Relaxed structures: Pmn21 WTe2(001) on F-43m AlSb(110)

6 cells of WTe2(001) on 5 of AlSb(110), with [100] along [1-11]; the film is strained by +1.8% and +0.2% in the plane and −1.2% along its normal. The learned potential PET-MAD placed the film on the substrate, for up to three pairs of terminations. DFT then relaxed up to 6 Å on each side of the interface, with the rest of the substrate held and the rest of the film rigid, and the same atoms of each slab alone.

The interface (55 Al, 55 Sb, 48 Te and 24 W atoms), relaxed in r2SCAN+rVV10:
182
Lattice="-8.7189 6.1652 0 -4.3594 -12.3304 0 0 0 50.4" pbc="T T F"
Sb -6.543 -10.596 6.884
Sb -10.903 -4.431 6.884
Sb -6.543 -4.431 6.884
Sb -2.184 -4.431 6.884
Sb -6.543 1.735 6.884
Al -4.366 -11.844 7.694
Al -8.726 -5.679 7.694
Al -4.366 -5.679 7.694
Al -8.726 0.486 7.694
Al -4.366 0.486 7.694
Al -6.537 -9.275 9.211
Al -10.896 -3.109 9.211
Al -6.537 -3.109 9.211
Al -2.177 -3.109 9.211
Al -6.537 3.056 9.211
Sb -8.717 -7.724 9.35
Sb -4.357 -7.724 9.35
Sb -8.717 -1.559 9.35
Sb -4.357 -1.559 9.35
Sb -8.717 4.606 9.35
Al -4.36 -12.31 11.509
Sb -6.538 -10.76 11.464
Al -8.72 -6.145 11.509
Al -4.36 -6.145 11.509
Sb -10.897 -4.595 11.464
Sb -6.538 -4.595 11.464
Sb -2.178 -4.595 11.464
Al -8.72 0.02 11.509
Al -4.36 0.02 11.509
Sb -6.538 1.571 11.464
Al -6.539 -9.248 13.667
Sb -8.719 -7.707 13.667
Sb -4.359 -7.707 13.667
Al -10.899 -3.083 13.667
Al -6.539 -3.083 13.667
Al -2.18 -3.083 13.667
Sb -8.719 -1.541 13.667
Sb -4.359 -1.541 13.667
Al -6.539 3.083 13.667
Sb -8.719 4.624 13.667
Al -8.719 -6.165 15.846
Al -4.359 -6.165 15.846
Sb -10.899 -4.624 15.846
Sb -6.539 -4.624 15.846
Sb -2.18 -4.624 15.846
Al -8.719 0 15.846
Al -4.359 0 15.846
Al 0 0 15.846
Sb -6.539 1.541 15.846
Sb -2.18 1.541 15.846
Al -6.539 -9.248 18.026
Sb -8.719 -7.707 18.026
Sb -4.359 -7.707 18.026
Al -10.899 -3.083 18.026
Al -6.539 -3.083 18.026
Al -2.18 -3.083 18.026
Sb -8.719 -1.541 18.026
Sb -4.359 -1.541 18.026
Al -6.539 3.083 18.026
Sb -8.719 4.624 18.026
Al -8.719 -6.165 20.206
Al -4.359 -6.165 20.206
Sb -10.899 -4.624 20.206
Sb -6.539 -4.624 20.206
Sb -2.18 -4.624 20.206
Al -8.719 0 20.206
Al -4.359 0 20.206
Al 0 0 20.206
Sb -6.539 1.541 20.206
Sb -2.18 1.541 20.206
Al -6.539 -9.248 22.386
Sb -8.719 -7.707 22.386
Sb -4.359 -7.707 22.386
Al -10.899 -3.083 22.386
Al -6.539 -3.083 22.386
Al -2.18 -3.083 22.386
Sb -8.719 -1.541 22.386
Sb -4.359 -1.541 22.386
Al -6.539 3.083 22.386
Sb -8.719 4.624 22.386
Al -13.072 -6.16 24.548
Al -8.723 -6.158 24.548
Al -4.356 -6.159 24.548
Al -4.361 0.003 24.549
Sb -6.539 -10.778 24.568
Sb -10.898 -4.603 24.58
Sb -6.54 -4.611 24.583
Sb -2.18 -4.607 24.574
Al -8.72 0.001 24.555
Sb -6.539 1.55 24.575
Sb -8.732 -7.731 26.723
Sb -4.353 -7.74 26.718
Sb -8.707 -1.565 26.742
Sb -4.369 -1.566 26.727
Sb -8.705 4.578 26.712
Al -6.547 -9.266 26.787
Al -10.89 -3.121 26.828
Al -6.536 -3.131 26.835
Al -2.186 -3.105 26.804
Al -6.531 3.022 26.826
Al -4.342 -11.876 28.369
Al -8.728 -5.711 28.417
Al -4.341 -5.717 28.404
Al -8.702 0.478 28.417
Al -4.367 0.459 28.416
Sb -6.526 -10.587 29.103
Sb -6.531 -4.453 29.175
Sb -10.905 -4.411 29.186
Sb -2.171 -4.391 29.152
Sb -6.526 1.769 29.211
Te -4.974 -11.423 32.448
Te -7.918 -9.338 32.428
Te -10.798 -7.306 32.437
Te -4.276 -4.206 32.43
Te -7.174 -2.145 32.433
Te -10.068 -0.129 32.45
Te -4.607 -7.779 33.024
Te -7.52 -5.725 33.036
Te -0.964 -2.643 33.05
Te -3.886 -0.582 33.018
Te -10.406 -3.67 33.081
Te -6.788 1.465 33.076
W -3.171 -5.729 34.375
W -6.082 -3.677 34.38
W -8.959 -1.636 34.409
W -2.445 1.467 34.366
W -5.346 3.507 34.399
W -8.229 5.555 34.399
W -4.052 -10.078 34.614
W -6.962 -8.023 34.604
W -9.858 -5.979 34.622
W -3.331 -2.881 34.6
W -6.225 -0.838 34.619
W -9.134 1.214 34.621
Te -5.515 -5.982 35.928
Te -11.331 -1.866 35.935
Te -1.884 -0.839 35.923
Te -4.776 1.206 35.941
Te -8.413 -3.934 35.952
Te -7.694 3.26 35.951
Te -5.862 -9.551 36.556
Te -8.755 -7.499 36.574
Te -11.665 -5.432 36.572
Te -2.231 -4.407 36.556
Te -5.126 -2.364 36.564
Te -8.028 -0.301 36.582
Te -3.934 -6.833 39.553
Te -6.841 -4.778 39.553
Te -9.747 -2.723 39.553
Te -3.208 0.36 39.553
Te -6.114 2.415 39.553
Te -9.021 4.47 39.553
Te -4.312 -10.465 40.188
Te -7.218 -8.409 40.188
Te -10.124 -6.354 40.188
Te -3.585 -3.272 40.188
Te -6.491 -1.217 40.188
Te -9.398 0.838 40.188
W -5.042 -5.317 41.515
W -7.948 -3.262 41.515
W -10.854 -1.207 41.515
W -1.409 -0.18 41.515
W -4.315 1.875 41.515
W -7.221 3.93 41.515
W -4.865 -8.162 41.726
W -7.771 -6.107 41.726
W -10.677 -4.052 41.726
W -1.232 -3.024 41.726
W -4.138 -0.969 41.726
W -7.044 1.086 41.726
Te -6.317 -10.21 43.076
Te -9.223 -8.155 43.076
Te -12.13 -6.1 43.076
Te -2.684 -5.073 43.076
Te -5.59 -3.018 43.076
Te -8.497 -0.963 43.076
Te -5.97 -6.644 43.689
Te -8.876 -4.589 43.689
Te -11.782 -2.534 43.689
Te -2.337 -1.507 43.689
Te -5.243 0.548 43.689
Te -8.149 2.604 43.689

The strained slab of Pmn21 WTe2(001) alone (48 Te and 24 W atoms), relaxed in r2SCAN+rVV10:
72
Lattice="-8.7189 6.1652 0 -4.3594 -12.3304 0 0 0 25.6" pbc="T T F"
Te -4.968 -11.388 7.144
Te -7.875 -9.334 7.144
Te -10.78 -7.277 7.143
Te -4.243 -4.198 7.145
Te -7.148 -2.141 7.144
Te -10.055 -0.087 7.144
Te -4.583 -7.759 7.752
Te -7.489 -5.703 7.752
Te -10.395 -3.648 7.752
Te -0.948 -2.622 7.754
Te -3.855 -0.568 7.754
Te -6.761 1.489 7.754
W -3.139 -5.719 9.095
W -6.046 -3.663 9.095
W -8.952 -1.608 9.094
W -2.412 1.476 9.094
W -5.319 3.532 9.094
W -8.225 5.585 9.094
W -4.029 -10.062 9.318
W -6.936 -8.006 9.318
W -9.842 -5.951 9.318
W -3.301 -2.872 9.319
W -6.209 -0.815 9.318
W -9.115 1.238 9.319
Te -5.491 -5.964 10.644
Te -8.397 -3.91 10.644
Te -11.303 -1.856 10.644
Te -1.858 -0.828 10.642
Te -4.765 1.229 10.642
Te -7.672 3.282 10.642
Te -5.832 -9.527 11.273
Te -8.739 -7.474 11.273
Te -11.646 -5.419 11.273
Te -2.2 -4.394 11.274
Te -5.105 -2.337 11.273
Te -8.012 -0.284 11.274
Te -3.897 -6.784 14.27
Te -6.803 -4.729 14.27
Te -9.71 -2.674 14.27
Te -3.17 0.409 14.27
Te -6.077 2.464 14.27
Te -8.983 4.519 14.27
Te -4.274 -10.415 14.905
Te -7.181 -8.36 14.905
Te -10.087 -6.305 14.905
Te -3.548 -3.223 14.905
Te -6.454 -1.168 14.905
Te -9.36 0.887 14.905
W -5.004 -5.268 16.231
W -7.911 -3.213 16.231
W -10.817 -1.158 16.231
W -1.371 -0.131 16.231
W -4.278 1.924 16.231
W -7.184 3.98 16.231
W -4.827 -8.113 16.442
W -7.734 -6.058 16.442
W -10.64 -4.003 16.442
W -1.194 -2.975 16.442
W -4.101 -0.92 16.442
W -7.007 1.135 16.442
Te -6.28 -10.161 17.792
Te -9.186 -8.106 17.792
Te -12.092 -6.051 17.792
Te -2.647 -5.024 17.792
Te -5.553 -2.968 17.792
Te -8.459 -0.913 17.792
Te -5.932 -6.595 18.406
Te -8.839 -4.54 18.406
Te -11.745 -2.485 18.406
Te -2.299 -1.458 18.406
Te -5.206 0.598 18.406
Te -8.112 2.653 18.406
